Relaxed structures from a DFT study of these cases:
- a 2-atom Ag cluster on bare cubic TaN(100), distorted
- a single Ag adatom on bare cubic TaN(100), distorted
- a 3-atom Ag cluster on bare cubic TaN(100), distorted
- a 4-atom Ag cluster on bare cubic TaN(100), distorted
- a 5-atom Ag cluster on bare cubic TaN(100), distorted
- a 6-atom Ag cluster on bare cubic TaN(100), distorted

They can include metastable forms and reference structures, such as a clean host or a free molecule. Learned potentials proposed many of the starting structures, and made any amorphous part.

A slab (Ag5N48Ta48, net moment 0.1 μB), relaxed in RPBE with the first 32 atoms held:
101
Lattice="12.4087 0 0 0 12.4087 0 0 0 23.4" pbc="T T F"
N 0 0 2
N 3.102 0 2
N 6.204 0 2
N 9.307 0 2
Ta 1.551 1.551 2
Ta 4.653 1.551 2
Ta 7.755 1.551 2
Ta 10.858 1.551 2
N 0 3.102 2
N 3.102 3.102 2
N 6.204 3.102 2
N 9.307 3.102 2
Ta 1.551 4.653 2
Ta 4.653 4.653 2
Ta 7.755 4.653 2
Ta 10.858 4.653 2
N 0 6.204 2
N 3.102 6.204 2
N 6.204 6.204 2
N 9.307 6.204 2
Ta 1.551 7.755 2
Ta 4.653 7.755 2
Ta 7.755 7.755 2
Ta 10.858 7.755 2
N 0 9.306 2
N 3.102 9.306 2
N 6.204 9.306 2
N 9.307 9.306 2
Ta 1.551 10.858 2
Ta 4.653 10.858 2
Ta 7.755 10.858 2
Ta 10.858 10.858 2
Ta 6.35 0.001 4.152
N 4.66 1.394 4.168
N 10.861 1.377 4.167
N 1.545 1.714 4.165
N 7.758 1.708 4.172
Ta 6.067 3.086 4.166
Ta 12.255 3.1 4.183
N 1.546 4.485 4.163
N 7.752 4.495 4.181
N 4.665 4.805 4.181
N 10.875 4.823 4.174
Ta 0.168 6.208 4.177
Ta 6.351 6.211 4.154
N 4.664 7.596 4.187
N 10.875 7.592 4.174
N 1.555 7.925 4.173
N 7.756 7.911 4.172
Ta 6.068 9.31 4.16
Ta 12.263 9.312 4.193
N 1.561 10.686 4.168
N 7.759 10.705 4.162
N 4.66 11.006 4.17
N 10.853 11.025 4.162
Ta 0.157 12.4 4.181
Ta 9.178 0.002 4.339
Ta 3.215 3.096 4.322
Ta 9.416 3.097 4.288
Ta 2.999 6.209 4.272
Ta 9.201 6.21 4.314
Ta 3.228 9.302 4.346
Ta 9.408 9.303 4.305
Ta 3.008 12.407 4.271
N 6.165 0.006 6.309
Ta 1.597 1.587 6.299
Ta 10.816 1.582 6.302
Ta 1.611 4.639 6.305
Ta 4.548 4.57 6.335
Ta 7.866 4.726 6.331
Ta 10.803 4.655 6.312
N 6.185 6.159 6.344
Ta 1.618 7.763 6.315
Ta 10.803 7.76 6.316
N 6.244 9.317 6.334
Ta 1.596 10.819 6.304
Ta 10.825 10.83 6.303
Ta 7.84 1.463 6.413
Ta 4.558 1.639 6.413
N 6.233 3.131 6.378
Ta 7.84 7.674 6.405
Ta 4.585 7.84 6.393
Ta 4.557 10.783 6.422
Ta 7.848 10.953 6.413
N 0.031 0.001 6.504
N 0.027 6.205 6.513
N 3.062 0.005 6.619
N 12.387 3.115 6.561
N 12.39 9.292 6.575
N 9.439 0.005 6.724
N 9.297 3.105 6.729
N 3.12 6.202 6.707
N 9.295 9.308 6.712
N 3.021 3.115 6.835
N 9.389 6.2 6.814
N 3.028 9.291 6.829
Ag 5.937 2.284 9.001
Ag 6.513 7.171 8.989
Ag 5.892 9.843 9.008
Ag 4.57 12.276 9.092
Ag 7.42 12.268 9.058

A slab (Ag5N48Ta48, net moment 0.1 μB), relaxed in r2SCAN+rVV10 with the first 32 atoms held:
101
Lattice="12.4087 0 0 0 12.4087 0 0 0 23.4" pbc="T T F"
N 0 0 2
N 3.102 0 2
N 6.204 0 2
N 9.307 0 2
Ta 1.551 1.551 2
Ta 4.653 1.551 2
Ta 7.755 1.551 2
Ta 10.858 1.551 2
N 0 3.102 2
N 3.102 3.102 2
N 6.204 3.102 2
N 9.307 3.102 2
Ta 1.551 4.653 2
Ta 4.653 4.653 2
Ta 7.755 4.653 2
Ta 10.858 4.653 2
N 0 6.204 2
N 3.102 6.204 2
N 6.204 6.204 2
N 9.307 6.204 2
Ta 1.551 7.755 2
Ta 4.653 7.755 2
Ta 7.755 7.755 2
Ta 10.858 7.755 2
N 0 9.306 2
N 3.102 9.306 2
N 6.204 9.306 2
N 9.307 9.306 2
Ta 1.551 10.858 2
Ta 4.653 10.858 2
Ta 7.755 10.858 2
Ta 10.858 10.858 2
Ta 2.906 0.025 4.138
Ta 9.159 0.011 4.125
N 4.63 1.372 4.143
N 10.861 1.392 4.122
N 7.768 1.724 4.125
N 1.564 1.762 4.103
Ta 3.3 3.113 4.136
Ta 9.465 3.107 4.107
N 1.564 4.461 4.135
N 7.761 4.49 4.117
N 4.638 4.849 4.111
N 10.857 4.827 4.135
Ta 2.907 6.195 4.142
Ta 9.156 6.198 4.121
N 4.632 7.565 4.136
N 10.856 7.593 4.136
N 1.607 7.94 4.106
N 7.774 7.939 4.139
Ta 3.317 9.313 4.135
Ta 9.468 9.319 4.114
N 1.607 10.685 4.124
N 10.862 11.038 4.139
N 4.635 11.062 4.109
Ta 0.136 0.019 4.221
Ta 6.089 3.103 4.227
Ta 0.134 6.195 4.22
Ta 6.074 9.31 4.222
Ta 12.328 9.314 4.226
N 7.765 10.691 4.154
Ta 6.322 0.014 4.274
Ta 12.272 3.11 4.312
Ta 6.324 6.206 4.269
Ta 1.483 1.506 6.203
Ta 4.74 1.525 6.227
N 9.27 3.108 6.25
Ta 1.49 4.68 6.221
Ta 4.745 4.664 6.207
Ta 4.738 7.733 6.224
Ta 7.651 7.669 6.236
Ta 1.446 7.829 6.216
Ta 10.989 7.866 6.243
Ta 10.996 10.745 6.247
Ta 1.452 10.773 6.227
Ta 4.742 10.858 6.209
Ta 7.66 10.937 6.243
Ta 7.667 1.432 6.311
Ta 10.942 1.676 6.342
Ta 10.951 4.528 6.345
Ta 7.673 4.769 6.308
N 9.329 6.255 6.307
N 9.333 12.365 6.307
N 3.151 3.101 6.385
N 3.079 6.217 6.391
N 3.135 9.304 6.409
N 9.319 9.31 6.362
N 3.077 12.395 6.388
N 6.217 3.1 6.57
N 12.386 6.215 6.558
N 6.239 9.303 6.602
N 12.385 12.394 6.558
N 0.152 3.098 6.662
N 6.135 6.218 6.734
N 6.132 12.382 6.73
N 0.037 9.302 6.909
Ag 9.164 1.164 8.802
Ag 7.187 3.111 8.798
Ag 9.181 5.044 8.798
Ag 11.113 3.094 8.957
Ag 9.027 3.111 10.749

A slab (Ag5N48Ta48), relaxed in RPBE with the first 32 atoms held:
101
Lattice="12.4087 0 0 0 12.4087 0 0 0 23.4" pbc="T T F"
N 0 0 2
N 3.102 0 2
N 6.204 0 2
N 9.307 0 2
Ta 1.551 1.551 2
Ta 4.653 1.551 2
Ta 7.755 1.551 2
Ta 10.858 1.551 2
N 0 3.102 2
N 3.102 3.102 2
N 6.204 3.102 2
N 9.307 3.102 2
Ta 1.551 4.653 2
Ta 4.653 4.653 2
Ta 7.755 4.653 2
Ta 10.858 4.653 2
N 0 6.204 2
N 3.102 6.204 2
N 6.204 6.204 2
N 9.307 6.204 2
Ta 1.551 7.755 2
Ta 4.653 7.755 2
Ta 7.755 7.755 2
Ta 10.858 7.755 2
N 0 9.306 2
N 3.102 9.306 2
N 6.204 9.306 2
N 9.307 9.306 2
Ta 1.551 10.858 2
Ta 4.653 10.858 2
Ta 7.755 10.858 2
Ta 10.858 10.858 2
N 7.759 1.701 4.148
N 7.757 4.503 4.148
Ta 2.943 0.016 4.184
Ta 9.176 0.012 4.18
N 4.649 1.386 4.168
N 10.863 1.401 4.158
N 1.54 1.732 4.155
Ta 3.252 3.103 4.185
Ta 9.439 3.103 4.167
N 1.539 4.473 4.155
N 4.65 4.818 4.168
N 10.864 4.804 4.157
Ta 2.944 6.188 4.184
Ta 9.177 6.19 4.18
N 4.644 7.577 4.172
N 10.858 7.601 4.177
N 1.592 7.914 4.159
N 7.768 7.911 4.174
Ta 3.28 9.306 4.181
Ta 9.446 9.307 4.173
N 1.592 10.699 4.159
N 7.767 10.702 4.173
N 4.645 11.036 4.172
N 10.859 11.013 4.177
Ta 0.117 0.009 4.273
Ta 6.32 0.008 4.323
Ta 6.109 3.101 4.291
Ta 0.117 6.195 4.273
Ta 6.32 6.197 4.323
Ta 6.093 9.306 4.26
Ta 12.335 9.307 4.264
Ta 12.267 3.102 4.37
Ta 1.512 1.522 6.294
Ta 4.714 1.54 6.304
Ta 1.514 4.683 6.294
Ta 4.715 4.663 6.303
Ta 7.672 7.714 6.316
Ta 1.468 7.818 6.309
Ta 4.729 7.762 6.312
Ta 10.979 7.853 6.324
Ta 1.468 10.794 6.31
Ta 4.728 10.849 6.311
Ta 10.98 10.758 6.324
Ta 7.672 10.899 6.316
Ta 7.688 1.467 6.417
Ta 10.92 1.646 6.439
N 9.258 3.101 6.367
Ta 10.919 4.556 6.438
Ta 7.691 4.736 6.416
N 9.338 6.252 6.402
N 9.339 12.361 6.4
N 3.138 3.102 6.521
N 3.085 6.224 6.511
N 3.131 9.306 6.527
N 9.31 9.307 6.479
N 3.084 12.389 6.509
N 0.126 3.103 6.727
N 6.202 3.102 6.665
N 12.397 6.212 6.67
N 12.398 12.401 6.67
N 6.15 6.224 6.795
N 6.227 9.306 6.772
N 6.147 12.387 6.794
N 0.038 9.306 6.993
Ag 9.104 1.107 9.065
Ag 7.127 3.083 9.105
Ag 9.094 5.074 9.068
Ag 11.083 3.093 9.159
Ag 9.05 3.089 11.149

A slab (Ag6N48Ta48), relaxed in PBEsol with the first 32 atoms held:
102
Lattice="12.4087 0 0 0 12.4087 0 0 0 23.4" pbc="T T F"
N 0 0 2
N 3.102 0 2
N 6.204 0 2
N 9.307 0 2
Ta 1.551 1.551 2
Ta 4.653 1.551 2
Ta 7.755 1.551 2
Ta 10.858 1.551 2
N 0 3.102 2
N 3.102 3.102 2
N 6.204 3.102 2
N 9.307 3.102 2
Ta 1.551 4.653 2
Ta 4.653 4.653 2
Ta 7.755 4.653 2
Ta 10.858 4.653 2
N 0 6.204 2
N 3.102 6.204 2
N 6.204 6.204 2
N 9.307 6.204 2
Ta 1.551 7.755 2
Ta 4.653 7.755 2
Ta 7.755 7.755 2
Ta 10.858 7.755 2
N 0 9.306 2
N 3.102 9.306 2
N 6.204 9.306 2
N 9.307 9.306 2
Ta 1.551 10.858 2
Ta 4.653 10.858 2
Ta 7.755 10.858 2
Ta 10.858 10.858 2
N 4.666 1.385 4.132
N 10.872 1.378 4.113
N 1.536 1.723 4.113
N 7.743 1.718 4.132
Ta 6.053 3.114 4.131
Ta 12.245 3.104 4.138
N 1.541 4.479 4.117
N 7.75 4.486 4.13
N 4.66 4.821 4.113
N 10.862 4.828 4.115
Ta 0.162 6.205 4.139
Ta 6.365 6.204 4.117
N 4.661 7.593 4.104
N 10.864 7.581 4.112
N 1.545 7.93 4.112
N 7.748 7.918 4.104
Ta 6.044 9.306 4.117
Ta 12.247 9.306 4.139
N 1.547 10.682 4.115
N 7.749 10.689 4.112
N 4.659 11.024 4.13
N 10.867 11.031 4.116
Ta 0.164 12.406 4.138
Ta 6.356 12.397 4.131
Ta 3.225 3.104 4.225
Ta 9.417 3.109 4.213
Ta 2.994 6.206 4.204
Ta 9.173 6.205 4.239
Ta 3.236 9.305 4.239
Ta 9.415 9.304 4.204
Ta 2.992 12.401 4.213
Ta 9.184 12.406 4.225
Ta 7.859 1.485 6.231
Ta 10.802 1.545 6.203
Ta 1.606 1.557 6.203
Ta 4.549 1.617 6.231
Ta 1.597 4.626 6.205
Ta 10.81 4.638 6.201
N 6.174 6.219 6.234
Ta 10.815 7.747 6.199
Ta 1.593 7.764 6.199
N 6.235 9.291 6.234
Ta 1.599 10.873 6.201
Ta 10.813 10.886 6.204
N 6.195 0.044 6.314
N 6.214 3.058 6.314
Ta 4.558 4.575 6.285
Ta 7.843 4.751 6.304
Ta 7.855 7.678 6.302
Ta 4.553 7.832 6.302
Ta 4.566 10.76 6.304
Ta 7.851 10.935 6.284
N 0.025 0.009 6.437
N 12.384 3.093 6.436
N 0.029 6.196 6.418
N 12.38 9.314 6.418
N 3.064 6.193 6.501
N 9.345 9.318 6.501
N 9.376 0.011 6.645
N 3.033 3.09 6.645
N 9.296 3.104 6.558
N 9.412 6.192 6.592
N 2.996 9.318 6.592
N 3.113 12.406 6.558
Ag 6.195 4.135 8.679
Ag 6.214 11.375 8.679
Ag 4.459 6.235 8.796
Ag 7.95 9.275 8.796
Ag 7.165 6.672 8.877
Ag 5.245 8.838 8.877

A slab (Ag6N48Ta48), relaxed in PBEsol with the first 32 atoms held:
102
Lattice="12.4087 0 0 0 12.4087 0 0 0 23.4" pbc="T T F"
N 0 0 2
N 3.102 0 2
N 6.204 0 2
N 9.307 0 2
Ta 1.551 1.551 2
Ta 4.653 1.551 2
Ta 7.755 1.551 2
Ta 10.858 1.551 2
N 0 3.102 2
N 3.102 3.102 2
N 6.204 3.102 2
N 9.307 3.102 2
Ta 1.551 4.653 2
Ta 4.653 4.653 2
Ta 7.755 4.653 2
Ta 10.858 4.653 2
N 0 6.204 2
N 3.102 6.204 2
N 6.204 6.204 2
N 9.307 6.204 2
Ta 1.551 7.755 2
Ta 4.653 7.755 2
Ta 7.755 7.755 2
Ta 10.858 7.755 2
N 0 9.306 2
N 3.102 9.306 2
N 6.204 9.306 2
N 9.307 9.306 2
Ta 1.551 10.858 2
Ta 4.653 10.858 2
Ta 7.755 10.858 2
Ta 10.858 10.858 2
Ta 2.937 0 4.119
N 4.643 1.384 4.117
N 10.848 1.38 4.113
N 1.558 1.72 4.111
N 7.766 1.721 4.115
Ta 3.258 3.092 4.131
Ta 9.464 3.103 4.138
N 1.561 4.485 4.129
N 7.763 4.484 4.115
N 4.643 4.821 4.129
N 10.85 4.822 4.115
Ta 2.946 6.213 4.131
Ta 9.149 6.203 4.138
N 4.646 7.585 4.111
N 10.847 7.585 4.115
N 1.561 7.921 4.116
N 7.765 7.926 4.113
Ta 3.267 9.306 4.119
Ta 9.463 9.309 4.138
N 1.56 10.695 4.108
N 7.755 10.685 4.111
N 4.644 11.02 4.108
N 10.857 11.029 4.111
Ta 9.15 12.405 4.138
Ta 0.131 0.003 4.236
Ta 6.304 0 4.215
Ta 6.08 3.097 4.229
Ta 12.299 3.093 4.217
Ta 0.124 6.209 4.228
Ta 6.314 6.213 4.217
Ta 6.073 9.303 4.236
Ta 12.309 9.306 4.215
Ta 7.706 1.566 6.2
Ta 10.904 1.582 6.205
Ta 4.755 4.576 6.231
Ta 7.701 4.638 6.205
Ta 1.45 4.73 6.231
Ta 10.912 4.668 6.205
Ta 7.708 7.724 6.204
Ta 10.907 7.74 6.2
N 3.083 9.32 6.241
Ta 7.715 10.859 6.197
Ta 10.898 10.855 6.197
N 3.12 12.394 6.241
Ta 1.463 1.49 6.294
Ta 4.748 1.593 6.294
N 3.086 3.144 6.31
N 3.118 6.162 6.309
Ta 1.456 7.713 6.293
Ta 4.741 7.816 6.294
Ta 4.753 10.772 6.303
Ta 1.45 10.942 6.303
N 9.282 0.008 6.418
N 9.328 3.112 6.437
N 9.284 6.194 6.436
N 9.33 9.298 6.418
N 6.23 0.001 6.512
N 12.382 9.304 6.513
N 12.292 0.018 6.57
N 0.004 3.119 6.567
N 6.267 3.099 6.643
N 6.199 6.187 6.566
N 12.346 6.207 6.643
N 6.32 9.287 6.57
Ag 3.199 2.074 8.686
Ag 3.005 7.233 8.686
Ag 2.107 9.798 8.849
Ag 4.097 11.917 8.849
Ag 1.41 0.018 8.864
Ag 4.794 9.289 8.864

A slab (Ag6N48Ta48), relaxed in PBEsol with the first 32 atoms held:
102
Lattice="12.4087 0 0 0 12.4087 0 0 0 23.4" pbc="T T F"
N 0 0 2
N 3.102 0 2
N 6.204 0 2
N 9.307 0 2
Ta 1.551 1.551 2
Ta 4.653 1.551 2
Ta 7.755 1.551 2
Ta 10.858 1.551 2
N 0 3.102 2
N 3.102 3.102 2
N 6.204 3.102 2
N 9.307 3.102 2
Ta 1.551 4.653 2
Ta 4.653 4.653 2
Ta 7.755 4.653 2
Ta 10.858 4.653 2
N 0 6.204 2
N 3.102 6.204 2
N 6.204 6.204 2
N 9.307 6.204 2
Ta 1.551 7.755 2
Ta 4.653 7.755 2
Ta 7.755 7.755 2
Ta 10.858 7.755 2
N 0 9.306 2
N 3.102 9.306 2
N 6.204 9.306 2
N 9.307 9.306 2
Ta 1.551 10.858 2
Ta 4.653 10.858 2
Ta 7.755 10.858 2
Ta 10.858 10.858 2
Ta 2.951 0 4.138
Ta 9.165 0 4.147
N 4.643 1.388 4.119
N 10.855 1.384 4.12
N 1.557 1.724 4.114
N 7.759 1.72 4.11
Ta 3.252 3.112 4.143
Ta 9.467 3.102 4.129
N 1.561 4.485 4.093
N 7.767 4.487 4.131
N 4.645 4.829 4.111
N 10.857 4.825 4.088
Ta 2.935 6.204 4.149
Ta 9.144 6.204 4.11
N 4.645 7.58 4.111
N 10.857 7.583 4.088
N 1.561 7.923 4.093
N 7.767 7.922 4.131
Ta 3.252 9.296 4.143
Ta 9.467 9.306 4.129
N 1.557 10.684 4.114
N 7.758 10.688 4.11
N 4.644 11.02 4.119
N 10.855 11.024 4.12
Ta 0.109 0 4.221
Ta 6.317 0 4.21
Ta 6.091 3.122 4.213
Ta 12.285 3.123 4.22
Ta 0.135 6.204 4.222
Ta 6.339 6.204 4.248
Ta 6.091 9.286 4.212
Ta 12.285 9.285 4.22
Ta 1.517 1.482 6.208
Ta 7.694 1.496 6.199
Ta 10.932 1.53 6.217
Ta 4.731 1.55 6.206
Ta 4.722 4.621 6.204
N 9.314 6.204 6.239
Ta 4.722 7.787 6.203
Ta 1.517 10.926 6.207
Ta 4.731 10.858 6.206
Ta 7.694 10.912 6.199
Ta 10.931 10.879 6.217
N 9.29 3.026 6.315
Ta 10.878 4.57 6.263
Ta 1.47 4.732 6.314
Ta 7.675 4.709 6.3
N 3.136 6.204 6.349
Ta 1.47 7.676 6.313
Ta 7.676 7.699 6.3
Ta 10.878 7.838 6.263
N 9.29 9.383 6.315
N 3.124 0 6.441
N 9.301 0 6.445
N 3.124 3.097 6.383
N 12.277 6.204 6.414
N 3.124 9.312 6.383
N 0.057 3.045 6.523
N 0.057 9.364 6.523
N 6.18 0 6.65
N 6.235 3.084 6.584
N 6.148 6.204 6.623
N 6.235 9.324 6.584
N 0.003 0 6.66
Ag 9.373 4.794 8.728
Ag 9.373 7.614 8.728
Ag 12.121 3.996 8.79
Ag 1.391 6.204 8.844
Ag 12.121 8.412 8.79
Ag 11.313 6.204 10.047

A slab (Ag6N48Ta48), relaxed in PBEsol with the first 32 atoms held:
102
Lattice="12.4087 0 0 0 12.4087 0 0 0 23.4" pbc="T T F"
N 0 0 2
N 3.102 0 2
N 6.204 0 2
N 9.307 0 2
Ta 1.551 1.551 2
Ta 4.653 1.551 2
Ta 7.755 1.551 2
Ta 10.858 1.551 2
N 0 3.102 2
N 3.102 3.102 2
N 6.204 3.102 2
N 9.307 3.102 2
Ta 1.551 4.653 2
Ta 4.653 4.653 2
Ta 7.755 4.653 2
Ta 10.858 4.653 2
N 0 6.204 2
N 3.102 6.204 2
N 6.204 6.204 2
N 9.307 6.204 2
Ta 1.551 7.755 2
Ta 4.653 7.755 2
Ta 7.755 7.755 2
Ta 10.858 7.755 2
N 0 9.306 2
N 3.102 9.306 2
N 6.204 9.306 2
N 9.307 9.306 2
Ta 1.551 10.858 2
Ta 4.653 10.858 2
Ta 7.755 10.858 2
Ta 10.858 10.858 2
Ta 9.143 0 4.13
N 4.646 1.373 4.11
N 10.849 1.378 4.085
N 1.565 1.722 4.101
N 7.764 1.717 4.117
Ta 3.257 3.092 4.148
Ta 9.458 3.095 4.136
N 1.558 4.478 4.108
N 7.759 4.484 4.118
N 4.643 4.817 4.114
N 10.853 4.818 4.123
Ta 2.951 6.204 4.14
Ta 9.166 6.204 4.146
N 4.643 7.591 4.114
N 10.853 7.59 4.122
N 1.558 7.93 4.108
N 7.759 7.924 4.118
Ta 3.257 9.316 4.148
Ta 9.458 9.313 4.136
N 1.565 10.687 4.101
N 7.764 10.691 4.117
N 4.646 11.036 4.11
N 10.849 11.03 4.085
Ta 0.14 0 4.173
Ta 2.934 0 4.164
Ta 6.339 0 4.247
Ta 6.086 3.084 4.209
Ta 12.281 3.086 4.213
Ta 0.118 6.204 4.21
Ta 6.317 6.204 4.21
Ta 6.086 9.324 4.208
Ta 12.281 9.323 4.213
Ta 4.699 1.585 6.203
Ta 1.53 4.705 6.196
Ta 4.715 4.674 6.205
Ta 7.684 4.723 6.212
Ta 10.93 4.653 6.216
Ta 1.53 7.704 6.196
Ta 4.716 7.734 6.205
Ta 7.684 7.685 6.212
Ta 10.929 7.755 6.216
Ta 4.7 10.824 6.203
N 9.346 0 6.258
Ta 1.471 1.53 6.28
Ta 7.667 1.471 6.312
Ta 10.948 1.643 6.265
N 9.288 3.162 6.345
N 9.287 9.246 6.345
Ta 10.948 10.766 6.265
Ta 1.471 10.877 6.28
Ta 7.667 10.937 6.312
N 3.08 -0.001 6.404
N 12.346 -0.001 6.358
N 3.12 3.115 6.415
N 9.306 6.204 6.439
N 3.121 9.293 6.415
N 6.219 3.12 6.55
N 0.068 3.182 6.496
N 3.114 6.204 6.473
N 0.068 9.226 6.497
N 6.219 9.288 6.549
N 6.089 0 6.571
N 0.006 6.204 6.617
N 6.174 6.204 6.666
Ag 9.507 2.191 8.668
Ag 9.507 10.212 8.666
Ag 12.277 1.421 8.825
Ag 12.28 10.984 8.825
Ag 7.825 12.407 8.832
Ag 10.286 12.405 9.999

A slab (Ag6N48Ta48, net moment 0.5 μB), relaxed in r2SCAN+rVV10 with the first 32 atoms held:
102
Lattice="12.4087 0 0 0 12.4087 0 0 0 23.4" pbc="T T F"
N 0 0 2
N 3.102 0 2
N 6.204 0 2
N 9.307 0 2
Ta 1.551 1.551 2
Ta 4.653 1.551 2
Ta 7.755 1.551 2
Ta 10.858 1.551 2
N 0 3.102 2
N 3.102 3.102 2
N 6.204 3.102 2
N 9.307 3.102 2
Ta 1.551 4.653 2
Ta 4.653 4.653 2
Ta 7.755 4.653 2
Ta 10.858 4.653 2
N 0 6.204 2
N 3.102 6.204 2
N 6.204 6.204 2
N 9.307 6.204 2
Ta 1.551 7.755 2
Ta 4.653 7.755 2
Ta 7.755 7.755 2
Ta 10.858 7.755 2
N 0 9.306 2
N 3.102 9.306 2
N 6.204 9.306 2
N 9.307 9.306 2
Ta 1.551 10.858 2
Ta 4.653 10.858 2
Ta 7.755 10.858 2
Ta 10.858 10.858 2
Ta 0.199 0.006 4.13
Ta 6.364 -0.001 4.118
N 10.887 1.374 4.139
N 1.527 1.748 4.109
N 7.744 1.736 4.149
Ta 6.042 3.12 4.117
Ta 12.212 3.118 4.129
N 1.522 4.476 4.143
N 7.751 4.495 4.137
N 4.659 4.835 4.131
N 10.873 4.858 4.113
Ta 0.195 6.222 4.134
Ta 6.366 6.213 4.11
N 4.65 7.6 4.108
N 10.872 7.577 4.14
N 7.752 7.928 4.121
N 1.542 7.96 4.11
Ta 6.04 9.308 4.107
Ta 12.219 9.315 4.136
N 1.537 10.676 4.144
N 7.75 10.696 4.119
N 10.883 11.057 4.111
N 4.664 1.392 4.164
Ta 9.428 3.119 4.235
Ta 2.977 6.211 4.218
Ta 9.426 9.311 4.222
N 4.667 11.035 4.154
Ta 2.984 12.406 4.237
Ta 9.192 0.01 4.263
Ta 3.219 3.116 4.271
Ta 9.176 6.216 4.292
Ta 3.236 9.318 4.294
Ta 10.783 1.532 6.226
Ta 1.631 1.551 6.208
Ta 1.619 4.607 6.227
Ta 10.783 4.621 6.208
N 6.166 6.227 6.231
Ta 10.793 7.749 6.224
Ta 1.618 7.755 6.204
N 6.239 9.301 6.229
Ta 1.616 10.87 6.226
Ta 10.787 10.88 6.207
N 6.201 0.048 6.303
Ta 7.88 1.464 6.254
Ta 4.544 1.64 6.26
N 6.214 3.071 6.299
Ta 4.537 4.549 6.307
Ta 7.847 4.786 6.328
Ta 7.87 7.655 6.333
Ta 4.546 7.863 6.325
Ta 4.548 10.728 6.343
Ta 7.865 10.967 6.301
N 0.031 0.008 6.419
N 12.379 3.095 6.42
N 0.037 6.198 6.393
N 12.375 9.316 6.407
N 3.082 6.191 6.526
N 9.324 9.32 6.538
N 9.277 3.106 6.592
N 3.135 12.404 6.593
N 9.394 0.008 6.743
N 3.019 3.081 6.745
N 9.443 6.188 6.675
N 2.969 9.316 6.682
Ag 6.195 4.123 8.722
Ag 6.199 11.407 8.72
Ag 4.447 6.233 8.842
Ag 7.941 9.295 8.847
Ag 7.164 6.679 8.931
Ag 5.221 8.854 8.924

A slab (Ag6N48Ta48, net moment 0.2 μB), relaxed in RPBE with the first 32 atoms held:
102
Lattice="12.4087 0 0 0 12.4087 0 0 0 23.4" pbc="T T F"
N 0 0 2
N 3.102 0 2
N 6.204 0 2
N 9.307 0 2
Ta 1.551 1.551 2
Ta 4.653 1.551 2
Ta 7.755 1.551 2
Ta 10.858 1.551 2
N 0 3.102 2
N 3.102 3.102 2
N 6.204 3.102 2
N 9.307 3.102 2
Ta 1.551 4.653 2
Ta 4.653 4.653 2
Ta 7.755 4.653 2
Ta 10.858 4.653 2
N 0 6.204 2
N 3.102 6.204 2
N 6.204 6.204 2
N 9.307 6.204 2
Ta 1.551 7.755 2
Ta 4.653 7.755 2
Ta 7.755 7.755 2
Ta 10.858 7.755 2
N 0 9.306 2
N 3.102 9.306 2
N 6.204 9.306 2
N 9.307 9.306 2
Ta 1.551 10.858 2
Ta 4.653 10.858 2
Ta 7.755 10.858 2
Ta 10.858 10.858 2
N 4.663 1.399 4.189
N 10.872 1.381 4.165
N 1.537 1.719 4.162
N 7.749 1.706 4.185
Ta 6.067 3.115 4.164
Ta 12.246 3.105 4.18
N 1.536 4.488 4.168
N 7.752 4.5 4.178
N 4.659 4.809 4.174
N 10.857 4.829 4.169
Ta 0.155 6.209 4.184
Ta 6.344 6.21 4.167
N 4.653 7.607 4.16
N 10.852 7.583 4.16
N 1.561 7.928 4.16
N 7.756 7.905 4.159
Ta 6.066 9.301 4.163
Ta 12.258 9.301 4.185
N 1.556 10.682 4.166
N 7.752 10.701 4.17
N 4.659 11.01 4.183
N 10.873 11.022 4.169
Ta 0.164 12.405 4.18
Ta 6.343 12.398 4.163
Ta 3.207 3.109 4.311
Ta 9.415 3.11 4.28
Ta 2.999 6.203 4.264
Ta 9.176 6.204 4.344
Ta 9.409 9.306 4.272
Ta 2.997 12.402 4.277
Ta 9.202 12.403 4.31
Ta 3.235 9.307 4.354
Ta 7.863 1.482 6.332
Ta 10.799 1.539 6.307
Ta 1.608 1.573 6.305
Ta 4.54 1.625 6.338
Ta 1.606 4.604 6.306
Ta 10.807 4.636 6.304
N 6.167 6.215 6.335
Ta 10.82 7.75 6.294
Ta 1.586 7.772 6.293
N 6.243 9.295 6.338
Ta 1.595 10.872 6.301
Ta 10.806 10.895 6.306
N 6.192 0.035 6.378
N 6.218 3.068 6.386
Ta 4.551 4.56 6.405
Ta 7.832 4.743 6.415
Ta 7.856 7.679 6.427
Ta 4.551 7.837 6.435
Ta 4.573 10.757 6.424
Ta 7.851 10.948 6.399
N 0.027 0.011 6.545
N 0.031 6.192 6.516
N 12.378 9.318 6.535
N 12.381 3.093 6.553
N 3.064 6.193 6.613
N 9.342 9.32 6.631
N 3.112 0 6.692
N 9.297 3.101 6.708
N 9.376 0.015 6.846
N 9.419 6.191 6.757
N 2.986 9.323 6.767
N 3.031 3.084 6.87
Ag 6.294 4.044 8.983
Ag 6.116 11.477 8.969
Ag 4.456 6.153 9.086
Ag 7.252 6.67 9.145
Ag 5.137 8.854 9.146
Ag 7.942 9.361 9.102
